Relaxed structures: Fe(110) on Ca-ended CaSnO3(010) (orthorhombic perovskite structure)

The metal film is strained to fit the substrate, and the learned potential PET-MAD placed it. DFT then relaxed the substrate's upper half and the film's two nearest planes, with the rest of the film rigid.

The substrate's slab alone (16 Ca, 48 O and 16 Sn atoms), relaxed in r2SCAN+rVV10:
80
Lattice="5.4976 0 0 0 11.3406 0 0 0 33.4561" pbc="T T F"
O 1.73 1.109 5.5
O 1.015 3.944 5.5
O 1.73 6.779 5.5
O 1.015 9.614 5.5
Sn 0.097 0.029 5.933
Sn 2.649 2.864 5.933
Sn 0.097 5.699 5.933
Sn 2.649 8.534 5.933
O 4.324 1.606 6.255
O 3.92 4.441 6.255
O 4.324 7.276 6.255
O 3.92 10.112 6.255
Ca 2.863 0.289 7.794
Ca 5.381 3.124 7.794
Ca 2.863 5.959 7.794
Ca 5.381 8.794 7.794
O 2.163 2.62 7.878
O 0.584 5.455 7.878
O 2.163 8.29 7.878
O 0.584 11.125 7.878
O 4.397 1.672 9.361
O 3.848 4.507 9.361
O 4.397 7.342 9.361
O 3.848 10.178 9.361
Sn 2.748 2.826 9.84
Sn 5.497 5.661 9.84
Sn 2.748 8.496 9.84
Sn 5.497 11.331 9.84
O 1.653 1.143 10.271
O 1.094 3.978 10.271
O 1.653 6.813 10.271
O 1.094 9.649 10.271
O 4.925 0.218 11.799
Ca 0.078 2.528 11.799
O 3.321 3.053 11.799
Ca 2.671 5.364 11.799
O 4.925 5.888 11.799
Ca 0.078 8.199 11.799
O 3.321 8.723 11.799
Ca 2.671 11.034 11.799
O 1.665 1.136 13.341
O 1.083 3.971 13.341
O 1.665 6.806 13.341
O 1.083 9.641 13.341
Sn 2.748 2.834 13.77
Sn 0 5.669 13.77
Sn 2.748 8.504 13.77
Sn 0 11.339 13.77
O 4.414 1.696 14.192
O 3.832 4.531 14.192
O 4.414 7.366 14.192
O 3.832 10.201 14.192
Ca 2.823 0.309 15.729
O 2.182 2.612 15.737
Ca 5.423 3.144 15.729
O 0.566 5.447 15.737
Ca 2.823 5.979 15.729
O 2.182 8.282 15.737
Ca 5.423 8.814 15.729
O 0.566 11.117 15.737
O 4.45 1.726 17.289
O 3.796 4.561 17.289
O 4.45 7.396 17.289
O 3.796 10.231 17.289
Sn 2.732 2.818 17.719
Sn 0.016 5.653 17.719
Sn 2.732 8.488 17.719
Sn 0.016 11.323 17.719
O 1.716 1.08 18.106
O 1.032 3.915 18.106
O 1.716 6.751 18.106
O 1.032 9.586 18.106
Ca 5.373 2.473 19.487
Ca 2.873 5.308 19.487
Ca 5.373 8.143 19.487
Ca 2.873 10.979 19.487
O 5.02 0.227 19.669
O 3.225 3.062 19.669
O 5.02 5.897 19.669
O 3.225 8.732 19.669

The strained film alone (48 Fe atoms), relaxed in r2SCAN+rVV10:
48
Lattice="5.4976 0 0 0 11.3406 0 0 0 33.4561" pbc="T T F"
Fe 0.273 1.002 21.837
Fe 3.022 1.002 21.837
Fe 1.648 2.892 21.837
Fe 4.396 2.892 21.837
Fe 0.273 4.782 21.837
Fe 3.022 4.782 21.837
Fe 1.648 6.672 21.837
Fe 4.396 6.672 21.837
Fe 0.273 8.562 21.837
Fe 3.022 8.562 21.837
Fe 1.648 10.452 21.837
Fe 4.396 10.452 21.837
Fe 1.648 1.006 23.915
Fe 4.396 1.006 23.915
Fe 0.273 2.896 23.915
Fe 3.022 2.896 23.915
Fe 1.648 4.786 23.915
Fe 4.396 4.786 23.915
Fe 0.273 6.676 23.915
Fe 3.022 6.676 23.915
Fe 1.648 8.566 23.915
Fe 4.396 8.566 23.915
Fe 0.273 10.456 23.915
Fe 3.022 10.456 23.915
Fe 0.273 1.013 25.997
Fe 3.022 1.013 25.997
Fe 1.648 2.903 25.997
Fe 4.396 2.903 25.997
Fe 0.273 4.793 25.997
Fe 3.022 4.793 25.997
Fe 1.648 6.684 25.997
Fe 4.396 6.684 25.997
Fe 0.273 8.574 25.997
Fe 3.022 8.574 25.997
Fe 1.648 10.464 25.997
Fe 4.396 10.464 25.997
Fe 1.648 1.013 28.016
Fe 4.396 1.013 28.016
Fe 0.273 2.903 28.016
Fe 3.022 2.903 28.016
Fe 1.648 4.793 28.016
Fe 4.396 4.793 28.016
Fe 0.273 6.684 28.016
Fe 3.022 6.684 28.016
Fe 1.648 8.574 28.016
Fe 4.396 8.574 28.016
Fe 0.273 10.464 28.016
Fe 3.022 10.464 28.016
